Relaxed surfaces of Cs3TlCu4Ge4Se12 (P4cc)

Miller indices refer to the conventional cell with roughly a = 8.9 Å, c = 19.0 Å. A slab's termination, or an adsorbate's site, needn't be the most stable one. Unless it was free, the lattice is the bulk crystal's, which may come from another functional.

A (100) slab (12 Cs, 16 Cu, 16 Ge, 48 Se and 4 Tl atoms), relaxed in r2SCAN with the first 48 atoms held:
96
Lattice="8.7852 0 0 0 18.9536 0 0 0 32.4524" pbc="T T F"
Se 5.664 2.865 12.483
Se 3.121 12.342 12.483
Se 2.995 6.434 12.647
Se 5.79 15.911 12.647
Se 5.624 9.415 12.681
Se 3.161 18.892 12.681
Cu 5.653 4.697 13.842
Cu 3.132 14.174 13.842
Ge 4.393 1.57 13.98
Cs 0 2.056 13.98
Cs 0 7.707 13.98
Ge 4.393 7.768 13.98
Ge 4.393 11.047 13.98
Cs 0 11.533 13.98
Cs 0 17.183 13.98
Ge 4.393 17.245 13.98
Cu 3.132 4.697 14.118
Cu 5.653 14.174 14.118
Se 5.79 6.434 15.313
Se 3.161 9.415 15.279
Se 2.995 15.911 15.313
Se 5.624 18.892 15.279
Se 3.121 2.865 15.477
Se 5.664 12.342 15.477
Se 1.333 6.434 16.975
Se 7.452 15.911 16.975
Se 7.288 2.865 17.101
Cu 8.647 4.697 17.112
Se 7.486 9.415 17.141
Se 1.497 12.342 17.101
Cu 0.138 14.174 17.112
Se 1.299 18.892 17.141
Tl 4.393 0.997 18.372
Ge 0 1.57 18.372
Cs 4.393 5.011 18.372
Ge 0 7.768 18.372
Tl 4.393 10.474 18.372
Ge 0 11.047 18.372
Cs 4.393 14.488 18.372
Ge 0 17.245 18.372
Se 1.497 2.865 19.644
Cu 0.138 4.697 19.633
Se 1.299 9.415 19.604
Se 7.288 12.342 19.644
Cu 8.647 14.174 19.633
Se 7.486 18.892 19.604
Se 7.452 6.434 19.77
Se 1.333 15.911 19.77
Se 1.111 6.55 8.105
Se 7.674 16.027 8.105
Se 7.514 2.7 8.242
Se 1.271 12.177 8.242
Cu 8.694 4.639 8.326
Cu 0.091 14.115 8.326
Se 7.189 9.362 8.544
Se 1.596 18.839 8.544
Cs 4.325 5.096 9.451
Cs 4.46 14.572 9.451
Ge 0.209 1.531 9.616
Ge 8.593 7.727 9.629
Ge 8.576 11.008 9.616
Ge 0.192 17.204 9.629
Tl 4.72 0.982 9.982
Tl 4.065 10.459 9.982
Cu 0.136 4.66 10.848
Cu 8.649 14.137 10.848
Se 1.615 2.916 10.911
Se 1.093 9.39 10.892
Se 7.17 12.393 10.911
Se 7.692 18.867 10.892
Se 7.366 6.321 11.067
Se 1.419 15.798 11.067
Se 5.602 2.847 21.059
Se 3.183 12.324 21.059
Se 2.848 6.492 21.239
Se 5.937 15.969 21.239
Se 5.696 9.328 21.286
Se 3.09 18.805 21.286
Cu 5.524 4.694 22.402
Cu 3.261 14.17 22.402
Ge 4.289 1.547 22.533
Cu 3.004 4.63 22.538
Ge 4.496 11.024 22.533
Cu 5.782 14.107 22.538
Ge 4.344 7.748 22.559
Ge 4.442 17.225 22.559
Cs 8.583 2.157 22.746
Cs 0.203 11.633 22.746
Cs 8.75 7.6 22.902
Cs 0.035 17.077 22.902
Se 5.603 6.365 23.948
Se 3.211 9.457 23.852
Se 3.183 15.841 23.948
Se 5.574 18.933 23.852
Se 3.03 2.865 23.975
Se 5.755 12.341 23.975

A (100) slab (12 Cs, 16 Cu, 16 Ge, 48 Se and 4 Tl atoms), relaxed in r2SCAN with the first 54 atoms held:
96
Lattice="8.7852 0 0 0 18.9536 0 0 0 33.9505" pbc="T T F"
Se 5.664 2.865 12.483
Se 3.121 12.342 12.483
Se 2.995 6.434 12.647
Se 5.79 15.911 12.647
Se 5.624 9.415 12.681
Se 3.161 18.892 12.681
Cu 5.653 4.697 13.842
Cu 3.132 14.174 13.842
Ge 4.393 1.57 13.98
Cs 0 2.056 13.98
Cs 0 7.707 13.98
Ge 4.393 7.768 13.98
Ge 4.393 11.047 13.98
Cs 0 11.533 13.98
Cs 0 17.183 13.98
Ge 4.393 17.245 13.98
Cu 3.132 4.697 14.118
Cu 5.653 14.174 14.118
Se 5.79 6.434 15.313
Se 3.161 9.415 15.279
Se 2.995 15.911 15.313
Se 5.624 18.892 15.279
Se 3.121 2.865 15.477
Se 5.664 12.342 15.477
Se 1.333 6.434 16.975
Se 7.452 15.911 16.975
Se 7.288 2.865 17.101
Cu 8.647 4.697 17.112
Se 7.486 9.415 17.141
Se 1.497 12.342 17.101
Cu 0.138 14.174 17.112
Se 1.299 18.892 17.141
Tl 4.393 0.997 18.372
Ge 0 1.57 18.372
Cs 4.393 5.011 18.372
Ge 0 7.768 18.372
Tl 4.393 10.474 18.372
Ge 0 11.047 18.372
Cs 4.393 14.488 18.372
Ge 0 17.245 18.372
Se 1.497 2.865 19.644
Cu 0.138 4.697 19.633
Se 1.299 9.415 19.604
Se 7.288 12.342 19.644
Cu 8.647 14.174 19.633
Se 7.486 18.892 19.604
Se 7.452 6.434 19.77
Se 1.333 15.911 19.77
Se 5.664 2.865 21.268
Se 3.121 12.342 21.268
Se 2.995 6.434 21.432
Se 5.79 15.911 21.432
Se 5.624 9.415 21.466
Se 3.161 18.892 21.466
Se 0.998 6.537 8.113
Se 1.229 12.064 8.228
Se 7.438 2.652 8.269
Cu 8.594 4.612 8.361
Se 7.109 9.361 8.523
Se 1.433 18.729 8.556
Ge 8.463 17.123 9.323
Cs 4.609 14.944 9.448
Cs 4.219 5.068 9.453
Ge 0.15 1.448 9.641
Ge 8.484 7.708 9.64
Ge 8.457 10.992 9.627
Cu 1.22 13.867 9.564
Tl 4.941 1.089 9.931
Tl 3.809 10.493 9.914
Se 1.534 2.907 10.889
Cu 0.017 4.62 10.868
Se 0.946 9.391 10.938
Se 6.928 12.328 10.876
Se 1.114 15.693 10.926
Se 7.615 18.878 10.982
Se 7.269 6.306 11.089
Cu 8.179 14.194 11.185
Cu 5.611 4.721 22.605
Cu 3.314 14.19 22.562
Cs 8.739 1.892 22.747
Ge 4.473 17.308 22.723
Ge 4.362 1.593 22.757
Cu 3.098 4.62 22.793
Ge 4.395 7.749 22.764
Ge 4.336 10.993 22.775
Cs 8.757 11.395 22.794
Cs 0.007 7.417 22.944
Cs 0.012 16.665 23.089
Cu 5.609 14.786 23.486
Se 3.051 9.355 23.994
Se 5.658 18.94 24.031
Se 3.066 2.853 24.214
Se 5.672 6.399 24.159
Se 3.331 15.822 24.165
Se 6.848 13.461 24.827
Se 5.296 11.679 24.856

A (110) slab (12 Cs, 16 Cu, 16 Ge, 48 Se and 4 Tl atoms), relaxed in r2SCAN with the first 24 atoms held:
96
Lattice="12.4242 0 0 0 18.9536 0 0 0 28.8042" pbc="T T F"
Cu 8.524 4.697 12.285
Cu 3.9 14.174 12.285
Se 9.366 9.415 13.086
Se 3.058 18.892 13.086
Se 3.152 6.434 13.227
Se 9.273 15.911 13.227
Se 9.478 2.865 13.254
Se 2.946 12.342 13.254
Tl 0 0.997 14.402
Cs 6.212 2.056 14.402
Cs 0 5.011 14.402
Cs 6.212 7.707 14.402
Tl 0 10.474 14.402
Cs 6.212 11.533 14.402
Cs 0 14.488 14.402
Cs 6.212 17.183 14.402
Se 2.946 2.865 15.55
Se 9.273 6.434 15.578
Se 9.478 12.342 15.55
Se 3.152 15.911 15.578
Se 3.058 9.415 15.719
Se 9.366 18.892 15.719
Cu 3.9 4.697 16.519
Cu 8.524 14.174 16.519
Cs 0.145 4.536 8.058
Cs 12.279 14.013 8.058
Cs 0.075 9.341 8.62
Cs 12.349 18.818 8.62
Se 9.747 2.689 9.337
Se 2.677 12.165 9.337
Se 2.77 6.587 9.356
Se 9.654 16.063 9.356
Se 8.972 9.434 9.515
Se 3.453 18.911 9.515
Cu 10.226 4.627 10.468
Cu 2.198 14.104 10.468
Cu 2.244 4.751 10.657
Cu 10.18 14.227 10.657
Se 11.285 6.592 10.964
Se 1.14 16.069 10.964
Se 1.165 2.775 11.144
Se 5.094 2.945 11.143
Se 11.26 12.252 11.144
Se 7.331 12.422 11.143
Se 4.795 9.457 11.163
Se 7.629 18.933 11.163
Ge 9.473 1.517 11.341
Ge 3.196 1.582 11.276
Se 7.407 6.366 11.265
Ge 3.067 7.794 11.33
Ge 9.265 7.787 11.25
Ge 2.951 10.993 11.341
Ge 9.228 11.059 11.276
Se 5.018 15.843 11.265
Ge 3.159 17.264 11.25
Ge 9.358 17.271 11.33
Se 1.258 9.327 11.755
Se 11.166 18.804 11.755
Cu 4.191 4.702 12.22
Cu 8.233 14.179 12.22
Cu 8.445 4.709 16.813
Cu 3.979 14.186 16.813
Se 5.021 6.463 17.406
Se 7.629 9.391 17.402
Se 7.403 15.939 17.406
Se 4.795 18.868 17.402
Ge 9.397 1.54 17.539
Ge 2.977 1.55 17.488
Se 11.344 2.825 17.529
Ge 3.054 7.749 17.511
Ge 9.46 7.745 17.506
Se 11.209 9.398 17.46
Ge 3.027 11.016 17.539
Ge 9.447 11.027 17.488
Se 1.08 12.302 17.529
Ge 2.964 17.222 17.506
Ge 9.37 17.226 17.511
Se 1.216 18.875 17.46
Se 7.412 2.845 17.646
Se 5.012 12.321 17.646
Se 1.119 6.467 17.716
Se 11.305 15.943 17.716
Cu 10.415 4.703 18.408
Cu 2.009 14.18 18.408
Cu 2.226 4.623 18.457
Cu 10.198 14.1 18.457
Se 3.223 9.381 19.3
Se 9.201 18.858 19.3
Se 3.154 2.793 19.464
Se 9.499 6.494 19.474
Se 9.27 12.27 19.464
Se 2.925 15.971 19.474
Tl 6.126 0.998 19.845
Tl 6.298 10.474 19.845
Cs 6.223 5.027 20.304
Cs 6.201 14.504 20.304

A (201) slab (18 Cs, 24 Cu, 24 Ge, 72 Se and 6 Tl atoms), relaxed in r2SCAN with the first 89 atoms held:
144
Lattice="8.7852 0 0 0 38.9118 0 0 0 32.8433" pbc="T T F"
Se 5.664 19.61 12.469
Se 7.288 0.103 12.689
Cs 0 14.756 12.881
Ge 4.393 14.816 12.895
Ge 0 34.272 12.895
Se 7.288 29.208 13.027
Cu 8.647 1.885 13.113
Se 5.664 9.701 13.247
Se 1.333 3.609 13.373
Se 2.995 23.05 13.435
Cu 8.647 30.996 13.43
Tl 4.393 36.908 13.506
Ge 4.393 18.01 13.635
Ge 0 37.466 13.635
Cs 0 18.484 13.745
Se 2.995 13.216 13.893
Se 1.333 32.657 13.955
Se 5.624 25.946 14.141
Se 7.486 6.475 14.207
Cu 5.653 21.088 14.207
Cs 4.393 1.906 14.412
Se 5.624 16.127 14.533
Cu 3.132 21.026 14.476
Se 7.486 35.598 14.467
Se 3.121 28.842 14.609
Se 1.497 9.335 14.829
Ge 0 4.593 15.035
Cs 0 23.988 15.021
Ge 4.393 24.049 15.035
Se 1.497 38.44 15.167
Cu 0.138 11.118 15.253
Se 3.121 18.933 15.386
Se 7.452 12.841 15.512
Cu 0.138 1.316 15.57
Tl 4.393 7.229 15.646
Se 5.79 32.282 15.575
Ge 0 7.786 15.775
Ge 4.393 27.242 15.775
Cs 0 27.716 15.885
Se 5.79 22.448 16.032
Se 7.452 2.978 16.095
Se 1.299 15.707 16.346
Cu 3.132 30.32 16.347
Se 3.161 35.178 16.281
Se 1.299 5.918 16.606
Cs 4.393 11.138 16.552
Cu 5.653 30.258 16.616
Se 3.161 25.359 16.672
Se 5.664 38.074 16.748
Se 7.288 18.567 16.968
Ge 0 13.825 17.175
Cs 0 33.22 17.161
Ge 4.393 33.281 17.175
Se 7.288 8.761 17.306
Cu 8.647 20.35 17.393
Se 5.664 28.166 17.526
Se 2.995 2.602 17.714
Cu 8.647 10.548 17.709
Se 1.333 22.073 17.652
Tl 4.393 16.461 17.785
Ge 0 17.019 17.915
Ge 4.393 36.474 17.915
Cs 0 36.948 18.025
Se 1.333 12.21 18.235
Se 2.995 31.68 18.172
Se 5.624 5.498 18.42
Cu 5.653 0.64 18.486
Se 7.486 24.939 18.486
Se 7.486 15.15 18.746
Cs 4.393 20.371 18.692
Cu 3.132 0.578 18.755
Se 5.624 34.591 18.812
Se 3.121 8.394 18.888
Se 1.497 27.799 19.108
Cs 0 3.541 19.3
Ge 4.393 3.601 19.314
Ge 0 23.057 19.314
Se 1.497 17.993 19.446
Cu 0.138 29.582 19.532
Se 3.121 37.398 19.666
Cu 0.138 19.78 19.849
Se 7.452 31.305 19.791
Se 5.79 11.834 19.854
Tl 4.393 25.693 19.925
Ge 4.393 6.795 20.054
Ge 0 26.251 20.054
Cs 0 7.269 20.164
Se 5.79 2 20.311
Se 7.452 21.442 20.374
Se 6.547 1.155 8.843
Se 3.337 4.336 9.302
Cs 0.791 38.387 9.342
Se 5.611 7.408 9.986
Cs 8.777 5.039 10.3
Ge 5.77 38.306 10.27
Cu 3.545 2.373 10.424
Se 3.066 10.303 10.411
Se 1.436 29.767 10.431
Cu 6.065 2.487 10.608
Ge 4.469 5.512 10.962
Cu 0.167 31.592 10.963
Se 7.566 33.383 11.114
Se 3.671 0.254 11.233
Se 5.744 13.821 11.284
Ge 4.331 8.727 11.563
Cs 8.713 9.076 11.58
Tl 3.793 27.354 11.803
Ge 0.295 28.381 11.848
Se 3.152 16.72 12.028
Se 1.359 36.122 12.136
Se 5.921 4.125 12.185
Cu 3.099 11.728 12.178
Se 0.981 26.269 12.162
Cs 4.443 31.655 12.283
Cu 5.608 11.811 12.364
Se 3.081 6.841 12.452
Se 2.916 14.529 19.984
Cu 3.061 9.895 20.598
Se 1.245 34.163 20.633
Cu 5.6 9.772 20.777
Se 1.322 24.385 20.84
Se 3.153 4.91 20.932
Cs 4.351 29.833 21.017
Ge 4.079 12.778 21.107
Se 7.394 37.187 21.327
Ge 8.711 32.312 21.511
Se 7.318 27.153 21.626
Cs 8.629 13.347 21.656
Se 1.777 1.515 21.77
Se 5.621 7.744 21.785
Cu 0.225 38.746 21.76
Se 4.39 15.021 21.889
Cu 8.592 29.008 21.992
Tl 4.101 35.482 21.98
Ge 8.721 35.473 22.225
Se 2.793 11.321 22.353
Se 1.13 30.713 22.704
Se 8.159 4.526 22.881
Se 7.301 33.659 22.902
Ge 0.206 2.481 23.179
Cs 4.933 2.877 23.678
Se 1.445 36.206 23.853
Cu 0.413 38.183 24.223
Se 8.212 1.197 24.907

A (101) slab (12 Cs, 16 Cu, 16 Ge, 48 Se and 4 Tl atoms), relaxed in r2SCAN with the first 44 atoms held:
96
Lattice="8.7852 0 0 0 20.8906 0 0 0 32.4633" pbc="T T F"
Tl 4.393 16.254 12.748
Ge 4.393 6.328 12.989
Ge 0 16.773 12.989
Cs 0 6.769 13.194
Cu 8.647 20.141 13.161
Se 7.486 14.775 13.42
Se 3.161 4.301 13.482
Se 1.333 0.884 13.767
Se 5.79 11.302 13.826
Cu 3.132 9.223 14.179
Cu 5.653 9.107 14.43
Cs 4.393 19.895 14.436
Se 1.497 17.413 14.687
Se 5.664 6.873 14.892
Se 3.161 13.992 15.11
Se 7.486 3.518 15.171
Cu 0.138 19.08 15.448
Ge 0 1.506 15.596
Cs 0 11.896 15.57
Ge 4.393 11.952 15.596
Se 2.995 10.181 16.244
Se 5.664 16.73 16.161
Se 7.452 20.599 16.303
Se 1.497 6.19 16.365
Tl 4.393 3.961 16.734
Ge 0 4.481 16.975
Ge 4.393 14.926 16.975
Cu 0.138 7.848 17.146
Cs 0 15.367 17.179
Se 1.299 2.482 17.406
Se 5.624 12.899 17.467
Se 7.452 9.482 17.753
Se 2.995 19.9 17.811
Cu 5.653 17.821 18.165
Cs 4.393 7.603 18.422
Cu 3.132 17.705 18.415
Se 7.288 5.121 18.673
Se 3.121 15.471 18.877
Se 5.624 1.699 19.095
Se 1.299 12.116 19.156
Cu 8.647 6.788 19.433
Ge 0 10.104 19.581
Cs 0 20.494 19.555
Ge 4.393 20.55 19.581
Se 1.267 9.884 8.25
Se 5.78 20.034 8.565
Cs 8.354 17.406 8.777
Cu 0.095 11.635 9.114
Tl 3.664 7.237 9.162
Se 0.808 6.174 9.316
Ge 0.089 8.299 9.405
Se 4.916 16.293 9.458
Se 7.591 13.422 9.65
Ge 4.478 18.477 9.628
Se 3.191 2.703 9.758
Cu 5.605 0.374 10.473
Cu 3.067 0.541 10.465
Cs 4.393 11.598 10.46
Se 7.056 8.869 10.703
Se 2.71 19.224 10.909
Se 5.625 5.38 11.13
Cs 8.781 3.121 11.294
Se 1.429 15.721 11.319
Cu 8.506 10.496 11.37
Ge 4.406 3.323 11.642
Ge 0.014 13.809 11.624
Se 3.141 8.157 12.164
Se 7.397 18.49 12.19
Se 1.256 11.914 12.273
Se 5.808 1.594 12.381
Se 3.043 4.419 19.988
Se 5.787 18.772 20.22
Se 1.248 8.316 20.43
Se 7.353 14.858 20.417
Tl 4.151 12.55 20.727
Ge 4.345 2.654 20.894
Ge 8.75 13.055 20.97
Se 7.339 11.132 21.229
Cu 0.1 16.371 21.154
Se 3.162 0.626 21.423
Se 1.617 18.012 21.549
Cs 0.078 3.1 21.591
Se 6.196 7.691 21.761
Cu 3.213 5.656 21.894
Cu 5.739 5.496 22.113
Cs 4.697 16.381 22.684
Se 5.499 3.351 22.787
Se 1.415 13.422 22.776
Ge 4.35 8.421 22.946
Ge 0.053 18.68 23.155
Se 3.926 10.584 23.306
Se 8.048 20.73 23.291
Cu 0.351 15.297 23.469
Se 2.934 6.845 23.817
Cs 0.443 9.562 23.851
Se 8.061 16.992 24.514
